Relaxed surfaces of DySeF (Pnma)

Miller indices refer to the conventional cell with roughly a = 9.8 Å, b = 4.0 Å, c = 6.2 Å. A slab's termination, or an adsorbate's site, needn't be the most stable one. Unless it was free, the lattice is the bulk crystal's, which may come from another functional.

A (100) slab (8 Dy, 8 F and 8 Se atoms), relaxed in r2SCAN+rVV10:
24
Lattice="4.053 0 0 0 6.2498 0 0 0 33.3544" pbc="T T F"
Se 1.013 0.201 7.594
F 1.013 3.587 8.633
Dy 3.04 4.741 8.582
F 3.04 2.689 9.668
Dy 1.013 1.696 9.925
Se 3.04 6.077 10.932
Se 1.013 2.862 12.536
Dy 3.04 4.736 13.43
F 1.013 5.643 13.866
F 3.04 0.526 14.532
Dy 1.013 1.426 14.967
Se 3.04 3.315 15.852
Se 1.013 0.19 17.502
Dy 3.04 4.55 18.388
F 1.013 3.651 18.822
F 3.04 2.518 19.488
Dy 1.013 1.611 19.924
Se 3.04 5.986 20.818
Se 1.013 2.952 22.422
Dy 3.04 4.821 23.429
F 1.013 5.814 23.687
F 3.04 0.462 24.721
Dy 1.013 1.616 24.773
Se 3.04 3.326 25.76

A (011) slab (16 Dy, 16 F and 16 Se atoms), relaxed in r2SCAN+rVV10:
48
Lattice="7.449 0 0 0 9.8238 0 0 0 27.8675" pbc="T T F"
F 0.567 5.156 7.701
F 4.291 9.58 7.701
Se 1.084 1.56 7.923
Se 4.808 3.352 7.923
Dy 5.898 0.885 8.731
Dy 2.173 4.027 8.731
Dy 6.211 5.54 8.909
Dy 2.486 9.196 8.909
Se 3.448 6.538 9.419
Se 7.173 8.198 9.419
F 4.084 0.427 10.047
F 0.359 4.485 10.047
F 5.768 5.219 11.07
F 2.044 9.517 11.07
Se 6.398 1.641 11.49
Se 2.673 3.271 11.49
Dy 3.719 0.797 12.233
Dy 7.444 4.115 12.233
Dy 3.891 5.676 12.235
Dy 0.166 9.059 12.235
Se 1.214 6.556 12.919
Se 4.939 8.18 12.919
F 1.863 0.317 13.415
F 5.587 4.595 13.415
F 3.528 5.229 14.453
F 7.253 9.507 14.453
Se 4.177 1.644 14.949
Se 0.452 3.268 14.949
Dy 1.501 0.765 15.633
Dy 5.225 4.147 15.633
Dy 1.672 5.709 15.635
Dy 5.396 9.027 15.635
Se 6.442 6.553 16.377
Se 2.718 8.183 16.377
F 7.072 0.307 16.798
F 3.347 4.605 16.798
F 1.307 5.339 17.82
F 5.032 9.397 17.82
Se 1.943 1.626 18.449
Se 5.667 3.286 18.449
Dy 6.629 0.628 18.958
Dy 2.905 4.284 18.958
Dy 6.942 5.796 19.137
Dy 3.218 8.939 19.137
Se 4.307 6.472 19.945
Se 0.583 8.264 19.945
F 4.824 0.244 20.167
F 1.1 4.668 20.167

A (201) slab (12 Dy, 12 F and 12 Se atoms), relaxed in r2SCAN+rVV10:
36
Lattice="4.053 0 0 0 15.8981 0 0 0 25.9033" pbc="T T F"
Se 1.013 13.029 7.535
F 3.04 10.016 7.867
Se 3.04 0.812 8.225
F 3.04 3.865 8.447
Dy 1.013 10.567 8.651
Dy 1.013 2.541 8.887
Dy 3.04 14.054 9.227
F 1.013 4.762 9.491
Dy 3.04 5.79 9.627
Se 1.013 7.795 9.717
F 1.013 14.552 10.25
Se 3.04 11.484 10.577
F 3.04 15.007 11.498
Se 1.013 2.239 11.597
Se 3.04 5.587 12.297
Dy 1.013 15.421 12.304
F 3.04 8.643 12.648
Dy 1.013 7.64 12.651
F 1.013 9.856 13.255
Dy 3.04 10.859 13.253
Dy 3.04 3.078 13.599
Se 1.013 12.912 13.607
Se 3.04 0.362 14.307
F 1.013 3.492 14.405
Se 1.013 7.015 15.327
F 3.04 3.947 15.653
Se 3.04 10.703 16.186
Dy 1.013 12.708 16.276
F 3.04 13.737 16.413
Dy 1.013 4.445 16.677
Dy 3.04 0.059 17.017
Dy 3.04 7.932 17.252
F 1.013 14.634 17.457
Se 1.013 1.789 17.678
F 1.013 8.483 18.036
Se 3.04 5.47 18.369

A (011) slab (24 Dy, 24 F and 24 Se atoms), relaxed in r2SCAN+rVV10 with the first 24 atoms held:
72
Lattice="7.449 0 0 0 9.8238 0 0 0 34.6686" pbc="T T F"
F 3.524 5.226 14.471
F 7.249 9.51 14.471
Se 4.184 1.639 14.899
Se 0.46 3.273 14.899
Dy 1.51 0.767 15.581
Dy 5.235 4.145 15.581
Dy 1.675 5.679 15.687
Dy 5.4 9.057 15.687
Se 6.451 6.551 16.369
Se 2.726 8.184 16.369
F 7.111 0.314 16.797
F 3.386 4.598 16.797
F 1.319 5.226 17.872
F 5.043 9.51 17.872
Se 1.979 1.639 18.3
Se 5.703 3.273 18.3
Dy 6.754 0.767 18.981
Dy 3.03 4.145 18.981
Dy 6.919 5.679 19.088
Dy 3.195 9.057 19.088
Se 4.246 6.551 19.77
Se 0.521 8.184 19.77
F 4.906 0.314 20.198
F 1.181 4.598 20.198
F 0.563 5.156 7.683
F 4.287 9.579 7.683
Se 1.08 1.559 7.904
Se 4.804 3.352 7.904
Dy 5.895 0.885 8.714
Dy 2.17 4.027 8.714
Dy 6.203 5.543 8.889
Dy 2.478 9.192 8.889
Se 3.439 6.539 9.41
Se 7.163 8.197 9.41
F 4.078 0.423 10.025
F 0.354 4.489 10.025
F 5.761 5.232 11.049
F 2.037 9.504 11.049
Se 6.399 1.639 11.474
Se 2.675 3.273 11.474
Dy 3.72 0.783 12.203
Dy 7.444 4.129 12.203
Dy 3.878 5.689 12.229
Dy 0.153 9.047 12.229
Se 1.213 6.556 12.95
Se 4.937 8.18 12.95
F 1.854 0.312 13.38
F 5.579 4.6 13.38
F 6.575 5.224 21.289
F 2.851 9.512 21.289
Se 7.217 1.644 21.719
Se 3.492 3.268 21.719
Dy 4.552 0.777 22.44
Dy 0.827 4.135 22.44
Dy 4.71 5.695 22.465
Dy 0.986 9.041 22.465
Se 2.03 6.55 23.194
Se 5.755 8.185 23.194
F 2.668 0.32 23.62
F 6.393 4.592 23.62
F 4.351 5.335 24.644
F 0.627 9.401 24.644
Se 4.991 1.627 25.259
Se 1.266 3.285 25.259
Dy 2.227 0.632 25.779
Dy 5.951 4.28 25.779
Dy 2.535 5.797 25.954
Dy 6.259 8.939 25.954
Se 7.35 6.471 26.765
Se 3.626 8.264 26.765
F 0.418 0.244 26.986
F 4.142 4.667 26.986
